Relaxed structures from a DFT study of one Mo atom on free-standing pristine graphene, at 6% biaxial tension

They can include metastable forms and reference structures, such as a clean host or a free molecule. Learned potentials proposed many of the starting structures, and made any amorphous part.

A slab (C72Mo, net moment 2 μB), relaxed in r2SCAN+rVV10:
73
Lattice="15.6122 0 0 -7.8061 13.5206 0 0 0 14" pbc="T T F"
C 1.315 0.761 6.194
C 3.913 0.765 6.238
C 6.511 0.75 6.241
C 9.099 0.75 6.241
C 11.697 0.765 6.239
C 14.296 0.758 6.201
C 0.001 1.518 6.199
C 2.636 1.523 6.235
C 5.207 1.508 6.24
C 7.805 1.5 6.241
C 10.402 1.508 6.24
C 12.973 1.523 6.24
C -0.001 3.046 6.239
C 2.619 3.008 6.238
C 5.206 3.007 6.24
C 7.805 3.01 6.241
C 10.404 3.006 6.241
C 12.991 3.007 6.241
C -1.295 3.773 6.24
C 1.294 3.773 6.238
C 3.909 3.758 6.239
C 6.509 3.759 6.241
C 9.1 3.759 6.241
C 11.701 3.757 6.241
C -1.299 5.265 6.241
C 1.297 5.266 6.24
C 3.904 5.265 6.241
C 6.508 5.256 6.241
C 9.101 5.256 6.242
C 11.705 5.265 6.242
C -2.608 6.015 6.242
C -0.001 6.014 6.24
C 2.605 6.015 6.241
C 5.2 6.011 6.241
C 7.805 6.003 6.241
C 10.409 6.011 6.242
C -2.606 7.51 6.242
C -0.001 7.518 6.241
C 2.603 7.51 6.241
C 5.198 7.506 6.241
C 7.804 7.508 6.24
C 10.411 7.506 6.242
C -3.902 8.256 6.242
C -1.298 8.265 6.242
C 1.295 8.265 6.241
C 3.899 8.256 6.241
C 6.506 8.255 6.24
C 9.103 8.256 6.241
C 6.51 9.749 6.238
C 9.099 9.748 6.24
C -3.897 9.764 6.241
C -1.296 9.762 6.241
C 1.294 9.762 6.241
C 3.894 9.763 6.239
C -5.188 10.514 6.241
C -2.6 10.515 6.241
C -0.001 10.511 6.241
C 2.597 10.514 6.24
C 5.185 10.513 6.238
C 7.804 10.475 6.239
C -5.17 11.998 6.24
C -2.598 12.013 6.24
C -0.001 12.021 6.241
C 2.596 12.013 6.24
C 5.167 11.998 6.235
C 7.803 12.003 6.199
C -6.493 12.763 6.201
C -3.893 12.756 6.239
C -1.295 12.771 6.241
C 1.293 12.771 6.241
C 3.89 12.756 6.238
C 6.488 12.76 6.194
Mo -0.001 0 7.806

A slab (C72Mo, net moment 4 μB), relaxed in r2SCAN+rVV10:
73
Lattice="15.6122 0 0 -7.8061 13.5206 0 0 0 14" pbc="T T F"
C 1.313 0.727 5.849
C 3.906 0.74 5.844
C 6.505 0.74 5.844
C 9.104 0.74 5.844
C 11.704 0.74 5.843
C 14.296 0.727 5.847
C 2.611 1.488 5.844
C 5.207 1.493 5.844
C 7.805 1.492 5.844
C 10.403 1.493 5.843
C 12.999 1.488 5.843
C 2.611 2.998 5.843
C 5.207 2.993 5.844
C 7.805 2.994 5.844
C 10.403 2.993 5.844
C 12.998 2.998 5.844
C 3.906 3.746 5.844
C 6.505 3.746 5.844
C 9.104 3.746 5.844
C 11.704 3.747 5.844
C -1.316 3.759 5.849
C 1.314 3.759 5.847
C 6.505 5.248 5.845
C 9.104 5.248 5.845
C -1.307 5.254 5.847
C 1.305 5.254 5.847
C 3.905 5.251 5.845
C 11.705 5.251 5.845
C -2.608 6.004 5.846
C -0.001 6.005 5.848
C 2.605 6.003 5.846
C 5.204 6 5.845
C 7.805 5.999 5.845
C 10.406 6 5.845
C -2.605 7.503 5.846
C -0.001 7.502 5.847
C 2.603 7.503 5.846
C 5.203 7.501 5.846
C 7.805 7.501 5.846
C 10.407 7.501 5.846
C -3.905 8.253 5.846
C -1.303 8.254 5.847
C 1.3 8.254 5.846
C 3.903 8.253 5.846
C 6.504 8.253 5.846
C 9.105 8.253 5.846
C -3.904 9.754 5.846
C -1.302 9.754 5.846
C 1.299 9.754 5.846
C 3.901 9.754 5.846
C 6.503 9.752 5.846
C 9.106 9.752 5.846
C -5.204 10.503 5.846
C -2.603 10.505 5.846
C -0.001 10.506 5.846
C 2.601 10.505 5.846
C 5.201 10.503 5.846
C 7.805 10.505 5.847
C -5.201 12.003 5.846
C -2.602 12.006 5.845
C -0.001 12.008 5.845
C 2.6 12.006 5.845
C 5.198 12.003 5.845
C 7.804 12.002 5.848
C -6.502 12.753 5.847
C -3.902 12.756 5.845
C -1.301 12.759 5.845
C 1.299 12.759 5.845
C 3.899 12.756 5.845
C 6.499 12.753 5.846
C -0.002 1.479 5.875
C -0.001 3.007 5.875
Mo 0 2.256 8.157

A slab (C72Mo, net moment 4 μB), relaxed in r2SCAN+rVV10:
73
Lattice="15.6122 0 0 -7.8061 13.5206 0 0 0 14" pbc="T T F"
C 11.702 0.749 5.848
C 3.91 0.752 5.849
C 6.507 0.751 5.848
C 9.105 0.751 5.848
C 2.619 1.508 5.85
C 5.209 1.504 5.847
C 7.805 1.503 5.848
C 10.403 1.502 5.848
C 13.001 1.502 5.849
C 2.61 3.012 5.845
C 5.207 3.006 5.847
C 7.806 3.005 5.848
C 10.405 3.005 5.849
C -1.306 3.763 5.849
C 1.301 3.767 5.845
C 3.905 3.759 5.845
C 6.505 3.757 5.847
C 9.106 3.756 5.848
C 11.707 3.756 5.85
C -1.304 5.264 5.848
C 1.301 5.262 5.846
C 3.903 5.262 5.845
C 6.505 5.259 5.847
C 9.106 5.258 5.848
C 11.707 5.259 5.849
C -2.605 6.012 5.848
C -0.003 6.013 5.847
C 2.603 6.013 5.845
C 5.204 6.011 5.846
C 7.805 6.009 5.847
C 10.407 6.009 5.848
C -2.603 7.512 5.848
C -0.002 7.513 5.847
C 2.601 7.513 5.846
C 5.203 7.512 5.846
C 7.805 7.51 5.847
C 10.407 7.511 5.848
C -3.905 8.262 5.848
C -1.303 8.263 5.848
C 1.3 8.264 5.847
C 3.902 8.263 5.846
C 6.503 8.261 5.846
C 9.106 8.261 5.847
C -3.903 9.762 5.848
C -1.302 9.765 5.848
C 1.3 9.765 5.847
C 3.901 9.763 5.846
C 6.501 9.761 5.845
C 9.107 9.761 5.847
C -5.204 10.51 5.848
C -2.603 10.515 5.848
C -0.002 10.516 5.848
C 2.6 10.515 5.847
C 5.201 10.512 5.845
C 7.803 10.512 5.846
C -5.202 12.011 5.849
C -2.602 12.018 5.849
C -0.002 12.018 5.848
C 2.599 12.018 5.847
C 5.2 12.015 5.846
C 7.803 12.007 5.845
C -1.301 12.769 5.848
C 1.299 12.77 5.848
C 3.898 12.769 5.847
C 6.495 12.762 5.845
C 1.311 0.745 5.877
C 14.291 0.746 5.85
C -0.013 1.509 5.877
C -0.006 3.024 5.85
C 13.004 3.008 5.851
C -6.502 12.751 5.85
C -3.9 12.767 5.85
Mo 0.651 1.128 8.155

A slab (C72Mo, net moment 2 μB), relaxed in r2SCAN+rVV10:
73
Lattice="15.6122 0 0 -7.8061 13.5206 0 0 0 14" pbc="T T F"
C 9.094 0.729 6.348
C 7.816 1.492 6.349
C 7.836 2.992 6.346
C 6.545 3.76 6.341
C 6.534 5.248 6.331
C 9.129 5.223 6.348
C 3.951 5.324 6.321
C 5.229 6.02 6.321
C 7.826 5.973 6.335
C 2.633 6.085 6.321
C -0.018 7.549 6.342
C 2.597 7.539 6.321
C 5.196 7.484 6.318
C 7.806 7.454 6.329
C 10.411 7.466 6.345
C -3.918 8.241 6.348
C 3.882 8.243 6.318
C 6.483 8.188 6.319
C 9.099 8.196 6.336
C -1.329 8.284 6.347
C 1.276 8.284 6.332
C 6.446 9.64 6.32
C 3.847 9.709 6.319
C 9.072 9.668 6.342
C 1.257 9.765 6.335
C 7.73 10.336 6.335
C 5.124 10.404 6.32
C -0.043 10.519 6.347
C 2.55 10.488 6.329
C 7.694 11.779 6.331
C 5.084 11.863 6.335
C 2.546 11.979 6.336
C 6.352 12.554 6.331
C 3.835 12.692 6.342
C 1.258 12.751 6.345
C 11.675 0.698 6.354
C 6.516 0.755 6.36
C 12.98 1.418 6.421
C 5.242 1.529 6.378
C 10.399 1.47 6.353
C 5.256 3.044 6.356
C 10.431 2.968 6.364
C 13.047 2.973 6.446
C 9.133 3.728 6.352
C 11.747 3.717 6.391
C 3.988 3.858 6.35
C 11.732 5.236 6.37
C -1.298 5.305 6.379
C 1.345 5.384 6.351
C -2.606 6.022 6.361
C 10.425 5.974 6.354
C 0.006 6.075 6.357
C -2.618 7.516 6.35
C -3.929 9.741 6.353
C -1.34 9.775 6.351
C -5.235 10.461 6.353
C -2.647 10.519 6.364
C -5.265 11.951 6.42
C -2.657 12.033 6.39
C -0.042 12.016 6.353
C -3.951 12.787 6.445
C -1.333 12.779 6.369
C 14.126 0.48 6.54
C 3.953 0.821 6.472
C 2.728 3.174 6.454
C -1.268 3.835 6.473
C 1.382 3.951 6.454
C -6.649 12.475 6.54
C 2.789 1.724 6.628
C 0.096 3.278 6.629
C 1.56 1.339 7.175
C 0.378 2.021 7.175
Mo 0.091 0.161 7.682
